Relaxed structures: Im-3m Cs(110) on Pm-3m LaPd3(110)

2 cells of Cs(110) on 2 of LaPd3(110), with [001] along [1-10]; the film is strained by −4.0% and −4.0% in the plane and +2.5% along its normal. The learned potential PET-MAD placed the film on the substrate, for up to three pairs of terminations. DFT then relaxed up to 6 Å on each side of the interface, with the rest of the substrate held and the rest of the film rigid, and the same atoms of each slab alone.

The interface (Cs6La8Pd24), relaxed in r2SCAN+rVV10:
38
Lattice="0 5.9167 0 -8.3675 0 0 0 0 34.56" pbc="T T F"
La -8.363 0.014 6.595
La -4.179 0.014 6.595
Pd -8.366 2.962 6.819
Pd -4.182 2.962 6.819
Pd -6.273 1.433 8.022
Pd -2.089 1.433 8.022
Pd -6.271 4.492 8.023
Pd -2.088 4.492 8.023
Pd -8.364 0.005 9.502
Pd -4.18 0.005 9.502
La -4.186 2.961 9.617
La -0.003 2.961 9.617
Pd -6.275 1.474 11.054
Pd -2.091 1.474 11.054
Pd -6.277 4.446 11.05
Pd -2.093 4.446 11.05
La -4.184 0 12.523
La 0 0.003 12.523
Pd -4.184 2.96 12.536
Pd 0 2.96 12.536
Pd -6.276 1.487 13.965
Pd -2.092 1.487 13.965
Pd -6.276 4.433 13.964
Pd -2.092 4.433 13.965
Pd -4.184 0.019 15.467
La -4.184 2.96 15.521
La 0 2.96 15.523
Pd -0.001 5.9 15.467
Pd -6.307 1.399 16.778
Pd -2.062 1.4 16.778
Pd -6.245 4.519 16.778
Pd -2.124 4.519 16.779
Cs -4.183 0.519 19.079
Cs 0.001 5.417 19.078
Cs -8.04 1.502 23.546
Cs -3.856 4.46 23.546
Cs -3.855 1.5 28.003
Cs -8.039 4.459 28.003

The strained slab of Im-3m Cs(110) alone (Cs6), relaxed in r2SCAN+rVV10:
6
Lattice="0 5.9167 0 -8.3675 0 0 0 0 22.4" pbc="T T F"
Cs -3.853 1.51 6.739
Cs -8.037 4.468 6.739
Cs -8.037 1.51 11.203
Cs -3.853 4.468 11.203
Cs -3.852 1.508 15.661
Cs -8.035 4.467 15.661

The interface (Cs6La8Pd24), relaxed in r2SCAN+rVV10:
38
Lattice="0 5.9167 0 -8.3675 0 0 0 0 35.84" pbc="T T F"
Pd -6.277 0.977 6.821
Pd -2.094 0.977 6.821
La -8.363 2.943 7.737
La -4.179 2.943 7.737
Pd -4.184 5.822 8.095
Pd 0 5.822 8.095
Pd -6.275 4.38 9.353
Pd -2.091 4.38 9.353
Pd -6.274 1.546 9.457
Pd -2.09 1.546 9.457
Pd -8.365 2.982 10.815
Pd -4.182 2.982 10.815
La -4.183 5.916 10.901
La 0 5.916 10.901
Pd -6.276 1.479 12.346
Pd -2.092 1.479 12.346
Pd -6.276 4.438 12.346
Pd -2.092 4.438 12.346
La -8.365 2.965 13.769
Pd -8.356 5.907 13.826
La -4.188 2.961 13.931
Pd -4.189 5.896 13.874
Pd -6.293 1.363 15.191
Pd -2.046 1.356 15.179
Pd -6.342 4.527 15.274
Pd -2.042 4.506 15.271
Pd -0.158 3.048 16.745
La -4.15 5.812 16.835
La -8.338 0.242 16.866
Pd -3.179 2.785 17.098
Pd -5.83 2.85 17.286
Pd -1.756 4.687 18.309
Cs -6.812 3.73 20.074
Cs -2.518 1.869 20.215
Cs -7.028 1.263 24.564
Cs -2.844 4.221 24.564
Cs -2.843 1.261 29.021
Cs -7.027 4.22 29.021

The interface (Cs6La8Pd24), relaxed in r2SCAN+rVV10:
38
Lattice="0 5.9167 0 -8.3675 0 0 0 0 35.84" pbc="T T F"
Pd -6.272 1.39 7.078
Pd -2.088 1.39 7.078
Pd -6.273 4.548 7.08
Pd -2.089 4.548 7.08
La -8.367 2.969 8.131
La -4.183 2.969 8.131
Pd -8.364 0.011 8.322
Pd -4.18 0.011 8.322
Pd -6.274 1.533 9.835
Pd -2.09 1.533 9.835
Pd -6.274 4.392 9.835
Pd -2.09 4.392 9.835
La -4.184 0.003 11.194
La 0 0.003 11.194
Pd -8.365 2.963 11.247
Pd -4.181 2.963 11.247
Pd -6.276 1.463 12.734
Pd -2.092 1.463 12.734
Pd -6.276 4.457 12.735
Pd -2.092 4.457 12.735
La -4.186 2.959 14.118
La 0.001 2.959 14.117
Pd -4.186 0 14.254
Pd 0 0 14.253
Pd -6.278 1.462 15.771
Pd -2.095 1.459 15.764
Pd -6.277 4.454 15.771
Pd -2.094 4.454 15.763
Pd -4.181 2.957 16.984
Pd -0.01 2.957 16.983
La -4.184 5.914 17.096
La -0.006 5.915 17.094
Cs -2.095 2.922 19.748
Cs -6.295 2.984 19.683
Cs -5.325 2.409 24.239
Cs -1.141 5.367 24.239
Cs -1.14 2.407 28.696
Cs -5.324 5.365 28.696
